Relaxed structures: Pca21 ZrO2(100) on Fm-3m KI(100)

1 cell of ZrO2(100) on 1 of KI(100), with [001] along [011]; the film is strained by −2.1% and −2.5% in the plane and +1.9% along its normal. The learned potential PET-MAD placed the film on the substrate, for up to three pairs of terminations. DFT then relaxed up to 6 Å on each side of the interface, with the rest of the substrate held and the rest of the film rigid, and the same atoms of each slab alone.

The interface (6 I, 6 K, 28 O and 14 Zr atoms), relaxed in r2SCAN+rVV10:
54
Lattice="4.9589 0 0 0 4.9589 0 0 0 51.84" pbc="T T F"
I 0.001 0.001 6.769
K 2.482 2.482 6.803
K 0.012 0.009 10.275
I 2.476 2.48 10.291
I 0 0 13.788
K 2.479 2.479 13.788
K 0 0 17.295
I 2.479 2.479 17.295
I 0.006 0.011 20.829
K 2.487 2.49 20.766
I 2.488 2.524 24.231
K 0.048 0.071 24.392
O 4.289 1.55 26.765
O 1.414 4.086 26.912
Zr 2.848 2.754 27.512
Zr 0.341 0.365 28.015
O 3.675 4.199 28.549
O 1.717 1.728 28.841
O 4.174 1.627 29.441
O 1.133 4.346 29.824
Zr 2.899 0.356 30.374
Zr 0.406 2.693 30.704
O 3.579 3.661 31.259
O 1.672 1.345 31.73
O 4.143 1.332 32.034
O 1.056 3.638 32.546
Zr 2.911 2.685 33.064
Zr 0.431 0.394 33.41
O 3.533 4.4 33.926
O 1.666 1.752 34.494
O 4.146 1.754 34.666
O 1.054 4.401 35.232
Zr 2.911 0.392 35.747
Zr 0.433 2.686 36.096
O 3.538 3.639 36.615
O 1.674 1.328 37.178
O 4.154 1.327 37.35
O 1.056 3.638 37.916
Zr 2.911 2.685 38.434
Zr 0.431 0.394 38.779
O 3.533 4.4 39.296
O 1.661 1.75 39.818
O 4.141 1.738 40.099
O 1.107 4.372 40.568
Zr 2.886 0.385 41.137
Zr 0.421 2.712 41.456
O 3.668 3.741 42.059
O 1.653 1.396 42.433
O 4.134 1.41 42.927
O 1.268 3.775 43.222
Zr 2.836 2.726 43.912
Zr 0.415 0.342 44.108
O 3.964 4.055 44.885
O 1.682 1.517 45.077

The strained slab of Pca21 ZrO2(100) alone (28 O and 14 Zr atoms), relaxed in r2SCAN+rVV10:
42
Lattice="4.9589 0 0 0 4.9589 0 0 0 32" pbc="T T F"
O 4.168 1.573 6.85
O 1.479 3.989 7.045
Zr 2.899 2.75 7.804
Zr 0.357 0.366 8.005
O 3.752 4.268 8.699
O 1.664 1.675 8.985
O 4.138 1.689 9.49
O 1.186 4.308 9.866
Zr 2.902 0.375 10.463
Zr 0.408 2.706 10.784
O 3.585 3.673 11.35
O 1.663 1.353 11.819
O 4.14 1.338 12.105
O 1.056 3.649 12.625
Zr 2.911 2.696 13.143
Zr 0.431 0.405 13.489
O 3.533 4.412 14.005
O 1.665 1.763 14.573
O 4.145 1.765 14.745
O 1.054 4.412 15.311
Zr 2.91 0.403 15.826
Zr 0.432 2.697 16.175
O 3.538 3.65 16.694
O 1.674 1.339 17.258
O 4.154 1.338 17.429
O 1.056 3.649 17.995
Zr 2.911 2.696 18.513
Zr 0.431 0.405 18.858
O 3.533 4.412 19.375
O 1.66 1.761 19.897
O 4.14 1.749 20.178
O 1.106 4.384 20.647
Zr 2.885 0.396 21.216
Zr 0.421 2.724 21.535
O 3.668 3.752 22.138
O 1.653 1.407 22.512
O 4.133 1.421 23.006
O 1.267 3.786 23.302
Zr 2.836 2.737 23.991
Zr 0.415 0.354 24.188
O 3.964 4.067 24.964
O 1.682 1.529 25.155
